Relaxed crystal structures

ThRhSi3 (I4mm), relaxed in r2SCAN:
{"group": "I4mm", "cell": {"a": 4.262, "c": 9.665}, "sites": [["Th", "2a", 0, 0, 0], ["Rh", "2a", 0, 0, 0.3439], ["Si", "2a", 0, 0, 0.5894], ["Si", "4b", 0, 0.5, 0.2357]]}

Sc2RuSi2 (C2/m), relaxed in r2SCAN:
{"group": "C2/m", "cell": {"a": 10.064, "b": 4.072, "c": 9.494, "beta": 118.15}, "sites": [["Sc", "4i", 0.0038, 0, 0.1759], ["Sc", "4i", 0.1824, 0, 0.6081], ["Ru", "4i", 0.27, 0, 0.129], ["Si", "4i", 0.36, 0, 0.9358], ["Si", "4i", 0.4889, 0, 0.622]]}

HoTiSi (P4/nmm), relaxed in r2SCAN:
{"group": "P4/nmm", "origin": 2, "cell": {"a": 4.002, "c": 7.605}, "sites": [["Ho", "2c", 0.25, 0.25, 0.3483], ["Ti", "2a", 0.75, 0.25, 0], ["Si", "2c", 0.25, 0.25, 0.7608]]}

HfCuSi (Pnma), relaxed in r2SCAN:
{"group": "Pnma", "cell": {"a": 6.418, "b": 3.881, "c": 7.216}, "sites": [["Hf", "4c", 0.0096, 0.25, 0.1927], ["Cu", "4c", 0.1697, 0.25, 0.5769], ["Si", "4c", 0.2796, 0.25, 0.8987]]}

HfRhSi (Pnma), relaxed in r2SCAN:
{"group": "Pnma", "cell": {"a": 6.491, "b": 3.899, "c": 7.407}, "sites": [["Hf", "4c", 0.0198, 0.25, 0.1854], ["Rh", "4c", 0.1489, 0.25, 0.5663], ["Si", "4c", 0.2738, 0.25, 0.8835]]}

YRhSi (Pnma), relaxed in r2SCAN:
{"group": "Pnma", "cell": {"a": 6.894, "b": 4.228, "c": 7.402}, "sites": [["Y", "4c", -0.0002, 0.25, 0.1907], ["Rh", "4c", 0.3477, 0.25, 0.9317], ["Si", "4c", 0.2026, 0.25, 0.6027]]}

HfWSi (Pnma), relaxed in r2SCAN:
{"group": "Pnma", "cell": {"a": 6.905, "b": 3.502, "c": 8.158}, "sites": [["Hf", "4c", 0.0417, 0.25, 0.1668], ["W", "4c", 0.1332, 0.25, 0.5605], ["Si", "4c", 0.2564, 0.25, 0.86]]}

LuPtSi (Pnma), relaxed in r2SCAN:
{"group": "Pnma", "cell": {"a": 6.833, "b": 4.216, "c": 7.379}, "sites": [["Lu", "4c", 0.0027, 0.25, 0.2012], ["Pt", "4c", 0.2991, 0.25, 0.9155], ["Si", "4c", 0.1884, 0.25, 0.5899]]}

CeRh2Si (Cmcm), relaxed in r2SCAN:
{"group": "Cmcm", "cell": {"a": 4.009, "b": 18.05, "c": 4.033}, "sites": [["Ce", "4c", 0, 0.0983, 0.25], ["Rh", "4c", 0, 0.4509, 0.25], ["Rh", "4c", 0, 0.7502, 0.25], ["Si", "4c", 0, 0.3202, 0.25]]}

ThAuSi (P-6m2), relaxed in r2SCAN:
{"group": "P-6m2", "cell": {"a": 4.285, "c": 4.202}, "sites": [["Th", "1a", 0, 0, 0], ["Au", "1d", "1/3", "2/3", 0.5], ["Si", "1f", "2/3", "1/3", 0.5]]}

LaPt2Si2 (P4/nmm), relaxed in r2SCAN:
{"group": "P4/nmm", "origin": 2, "cell": {"a": 4.311, "c": 9.848}, "sites": [["La", "2c", 0.25, 0.25, 0.2565], ["Pt", "2a", 0.75, 0.25, 0], ["Pt", "2c", 0.25, 0.25, 0.6198], ["Si", "2b", 0.75, 0.25, 0.5], ["Si", "2c", 0.25, 0.25, 0.8718]]}
